Relaxed surfaces of Ti6Ni7Ga16 (Fm-3m)

Miller indices refer to the conventional cell with roughly a = 12.0 Å. A slab's termination, or an adsorbate's site, needn't be the most stable one. Unless it was free, the lattice is the bulk crystal's, which may come from another functional.

A (110) slab (48 Ga, 21 Ni and 18 Ti atoms), relaxed in r2SCAN+rVV10 with the first 29 atoms held:
87
Lattice="8.2851 0 0 0 11.7168 0 0 0 25.4882" pbc="T T F"
Ni 0 0 11.493
Ga 1.639 1.77 11.493
Ga 6.646 1.77 11.493
Ti 4.143 2.403 11.493
Ga 2.107 4.419 11.493
Ga 6.178 4.419 11.493
Ni 0 5.858 11.493
Ni 4.143 5.858 11.493
Ga 2.107 7.298 11.493
Ga 6.178 7.298 11.493
Ti 4.143 9.314 11.493
Ga 1.639 9.947 11.493
Ga 6.646 9.947 11.493
Ga 0 4.088 13.132
Ga 0 7.628 13.132
Ti 2.444 0 13.191
Ti 5.841 0 13.191
Ga 4.143 4.419 13.528
Ga 4.143 7.298 13.528
Ga 0 1.44 13.599
Ni 2.071 2.929 13.564
Ni 6.214 2.929 13.564
Ni 2.071 8.788 13.564
Ni 6.214 8.788 13.564
Ga 0 10.277 13.599
Ti 1.699 5.858 13.936
Ti 6.586 5.858 13.936
Ga 4.143 1.77 13.996
Ga 4.143 9.947 13.996
Ga 2.593 4.004 7.138
Ga 5.692 4.004 7.138
Ga 2.593 7.713 7.138
Ga 5.692 7.713 7.138
Ga 2.005 1.413 7.31
Ga 6.28 1.413 7.31
Ga 2.005 10.304 7.31
Ga 6.28 10.304 7.31
Ti 0 3.268 7.435
Ti 0 8.449 7.435
Ni 4.143 0 7.524
Ni 4.143 5.858 7.544
Ni 0 0 7.553
Ti 1.684 5.858 8.846
Ti 6.601 5.858 8.846
Ga 4.143 1.907 8.862
Ga 4.143 9.809 8.862
Ga 0 1.434 9.445
Ga 0 10.282 9.445
Ni 2.07 2.98 9.473
Ni 6.215 2.98 9.473
Ga 4.143 4.426 9.471
Ga 4.143 7.291 9.471
Ni 2.07 8.737 9.473
Ni 6.215 8.737 9.473
Ti 2.581 0 9.843
Ti 5.704 0 9.843
Ga 0 4.14 9.829
Ga 0 7.577 9.829
Ni 4.143 5.858 15.466
Ni 0 0 15.56
Ga 2.011 1.488 15.611
Ga 6.274 1.488 15.611
Ga 2.617 4.063 15.649
Ga 5.668 4.063 15.649
Ga 2.617 7.654 15.649
Ga 5.668 7.654 15.649
Ga 2.011 10.229 15.611
Ga 6.274 10.229 15.611
Ni 4.143 0 15.728
Ti 0 4.015 15.695
Ti 0 7.702 15.695
Ti 1.63 5.858 17.274
Ti 6.655 5.858 17.274
Ni 1.989 2.932 17.597
Ni 6.296 2.932 17.597
Ni 1.989 8.784 17.597
Ni 6.296 8.784 17.597
Ti 2.289 0 17.778
Ti 5.996 0 17.778
Ga 0 1.506 17.817
Ga 4.143 4.466 17.846
Ga 4.143 7.251 17.846
Ga 0 10.211 17.817
Ga 4.143 1.833 17.888
Ga 4.143 9.884 17.888
Ga 0 4.071 18.377
Ga 0 7.646 18.377

A (111) slab (32 Ga, 14 Ni and 12 Ti atoms), relaxed in r2SCAN+rVV10 with the first 22 atoms held:
58
Lattice="8.2851 0 0 -4.1425 7.1751 0 0 0 27.0653" pbc="T T F"
Ni 0 2.392 11.563
Ni -2.071 5.979 11.563
Ni 2.071 5.979 11.563
Ga 0 4.783 12.452
Ga 1.639 0.947 12.585
Ga 6.646 0.947 12.585
Ga 4.143 5.282 12.585
Ti 4.143 0.43 12.951
Ti 2.444 3.373 12.951
Ti 5.841 3.373 12.951
Ga 0 2.433 14.115
Ga -2.036 5.959 14.115
Ga 2.036 5.959 14.115
Ga 4.143 2.392 14.629
Ni 2.071 1.196 14.946
Ni 6.214 1.196 14.946
Ni 0 4.783 14.946
Ni 4.143 4.783 14.946
Ga 0 0 15.263
Ga -2.036 3.608 15.777
Ga 2.036 3.608 15.777
Ga 0 7.134 15.777
Ga 1.973 1.139 7.44
Ga 6.312 1.139 7.44
Ga 4.143 4.896 7.44
Ga 0 4.783 7.659
Ga 4.143 2.392 8.145
Ni 4.143 0.016 8.231
Ni 2.085 3.579 8.231
Ni 6.2 3.579 8.231
Ni 0 0 8.308
Ga 0 2.372 8.892
Ga -2.088 5.989 8.892
Ga 2.088 5.989 8.892
Ti 2.564 1.48 10.229
Ti 5.721 1.48 10.229
Ti 4.143 4.215 10.229
Ga -1.566 3.879 10.511
Ga 1.566 3.879 10.511
Ga 0 6.592 10.511
Ga 0 0 10.674
Ti 0 1.873 17.104
Ti -2.521 6.239 17.104
Ti 2.521 6.239 17.104
Ga 2.613 1.508 17.282
Ga 5.672 1.508 17.282
Ga 4.143 4.158 17.282
Ga 0 4.783 17.45
Ni -2.037 3.607 18.314
Ni 2.037 3.607 18.314
Ni 0 7.136 18.314
Ga 4.143 2.392 19.271
Ti 1.397 0.806 19.434
Ti 6.888 0.806 19.434
Ti 4.143 5.562 19.434
Ga 0 3.115 19.636
Ga -1.445 5.618 19.636
Ga 1.445 5.618 19.636

A (100) slab (32 Ga, 14 Ni and 12 Ti atoms), relaxed in r2SCAN+rVV10:
58
Lattice="8.2851 0 0 0 8.2851 0 0 0 26.4168" pbc="T T F"
Ni 6.109 2.176 7.903
Ni 2.176 6.109 7.903
Ga 3.943 1.48 8.275
Ga 1.48 3.943 8.275
Ga 6.805 4.342 8.275
Ga 4.342 6.805 8.275
Ti 4.143 4.143 8.551
Ga 6.274 0.02 8.889
Ga 8.265 2.011 8.889
Ga 0.02 6.274 8.889
Ga 2.011 8.265 8.889
Ti 5.704 2.581 10.238
Ti 2.581 5.704 10.238
Ni 0 0 10.292
Ni 4.143 0 10.324
Ti 2.42 2.42 10.252
Ni 0 4.143 10.324
Ti 5.865 5.865 10.252
Ga 6.29 0.055 11.708
Ga 8.23 1.995 11.708
Ga 0.055 6.29 11.708
Ga 1.995 8.23 11.708
Ga 4.104 1.552 12.106
Ga 1.552 4.104 12.106
Ga 6.733 4.181 12.106
Ga 4.181 6.733 12.106
Ti 4.143 4.143 12.346
Ni 2.008 2.008 13.197
Ni 6.151 2.134 13.22
Ni 2.134 6.151 13.22
Ni 6.277 6.277 13.197
Ti 0 0 14.07
Ga 5.695 0.039 14.311
Ga 8.246 2.59 14.311
Ga 0.039 5.695 14.311
Ga 2.59 8.246 14.311
Ga 4.087 2.147 14.708
Ga 2.147 4.087 14.708
Ga 6.138 4.198 14.708
Ga 4.198 6.138 14.708
Ni 4.143 0 16.093
Ni 0 4.143 16.093
Ni 4.143 4.143 16.125
Ti 1.562 1.562 16.179
Ti 6.563 1.722 16.165
Ti 1.722 6.563 16.165
Ti 6.723 6.723 16.179
Ga 4.122 2.132 17.528
Ga 2.132 4.122 17.528
Ga 6.153 4.163 17.528
Ga 4.163 6.153 17.528
Ti 0 0 17.866
Ga 5.623 0.199 18.142
Ga 8.086 2.662 18.142
Ga 0.199 5.623 18.142
Ga 2.662 8.086 18.142
Ni 1.966 1.966 18.514
Ni 6.319 6.319 18.514

A (331) slab (64 Ga, 28 Ni and 24 Ti atoms), relaxed in r2SCAN+rVV10 with the first 47 atoms held:
116
Lattice="8.2851 0 0 4.1425 18.0569 0 0 0 26.4687" pbc="T T F"
Ga 4.143 7.587 11.101
Ga 6.178 16.656 11.055
Ga 10.392 16.656 11.055
Ga 8.285 7.999 11.411
Ti 4.143 14.693 11.517
Ga 6.646 14.077 11.662
Ga 9.924 14.077 11.662
Ga 4.143 4.784 11.761
Ga 4.143 2.099 11.914
Ni 2.071 3.326 12.068
Ni 6.214 3.326 12.068
Ni 8.285 12.355 12.068
Ga 8.285 4.554 12.223
Ga 8.285 1.868 12.376
Ga 6.646 10.632 12.474
Ga 9.924 10.632 12.474
Ti 4.143 10.016 12.62
Ga 8.285 16.71 12.726
Ga 4.143 17.123 13.036
Ti 2.444 0.561 13.103
Ti 5.841 0.561 13.103
Ga 2.107 8.054 13.082
Ga 6.178 8.054 13.082
Ni 4.143 6.653 13.412
Ni 8.285 6.653 13.412
Ni 6.214 15.681 13.412
Ni 10.356 15.681 13.412
Ga 2.107 5.251 13.743
Ga 6.178 5.251 13.743
Ti 5.841 12.744 13.722
Ti 10.729 12.744 13.722
Ga 8.285 14.239 13.789
Ga 4.143 14.652 14.099
Ti 4.143 3.289 14.205
Ga 1.639 2.673 14.35
Ga 6.646 2.673 14.35
Ga 8.285 11.437 14.449
Ga 8.285 8.751 14.602
Ni 8.285 0.95 14.756
Ni 6.214 9.979 14.756
Ni 10.356 9.979 14.756
Ga 4.143 11.206 14.911
Ga 4.143 8.521 15.064
Ga 5.782 17.284 15.162
Ga 10.788 17.284 15.162
Ti 8.285 16.669 15.308
Ga 8.285 5.306 15.414
Ga 8.285 3.314 7.127
Ga 4.143 3.844 7.63
Ti 1.523 5.315 7.965
Ti 6.762 5.315 7.965
Ga 4.143 1.276 8.206
Ni 1.983 2.358 8.184
Ni 6.302 2.358 8.184
Ga 8.285 0.955 8.258
Ti 6.415 17.566 8.584
Ti 10.156 17.566 8.584
Ga 2.681 7.629 8.77
Ga 5.604 7.629 8.77
Ga 4.143 16.109 8.849
Ga 8.285 15.789 8.899
Ti 8.285 7.355 8.957
Ga 4.143 13.51 9.057
Ni 4.143 5.759 9.44
Ni 6.143 14.815 9.464
Ni 10.427 14.815 9.464
Ga 8.285 13.286 9.647
Ti 8.285 3.793 9.797
Ga 2.652 3.904 9.799
Ga 5.633 3.904 9.799
Ga 4.143 9.908 9.754
Ga 8.285 10.493 10.262
Ga 2 1.416 10.421
Ga 6.285 1.416 10.421
Ti 5.653 11.983 10.521
Ti 10.917 11.983 10.521
Ni 6.226 9.032 10.691
Ni 10.344 9.032 10.691
Ni 8.285 18.037 10.657
Ni 4.143 18.02 10.792
Ti 1.691 6.088 10.91
Ti 6.594 6.088 10.91
Ga 4.143 5.749 15.684
Ga 6.228 14.633 15.876
Ga 10.342 14.633 15.876
Ni 2.088 4.323 16.025
Ni 6.197 4.323 16.025
Ti 6.644 7.268 15.986
Ti 9.926 7.268 15.986
Ni 8.285 13.244 16.034
Ni 4.143 13.304 16.053
Ti 2.68 1.323 16.279
Ti 5.605 1.323 16.279
Ga 8.285 2.807 16.395
Ga 6.227 11.923 16.531
Ga 10.343 11.923 16.531
Ti 8.285 10.078 16.795
Ga 4.143 3.449 16.907
Ni 4.143 7.577 17.248
Ga 4.143 18.012 17.19
Ga 2.569 9.422 17.259
Ga 5.716 9.422 17.259
Ni 6.22 16.604 17.372
Ni 10.35 16.604 17.372
Ga 4.143 15.309 17.478
Ga 8.285 15.071 17.647
Ti 8.285 5.088 17.947
Ga 8.285 17.623 17.918
Ga 2.616 5.851 18.052
Ga 5.67 5.851 18.052
Ga 2.006 3.297 18.471
Ga 6.279 3.297 18.471
Ni 4.143 1.815 18.581
Ni 8.285 1.954 18.556
Ga 1.949 0.549 18.932
Ga 6.336 0.549 18.932
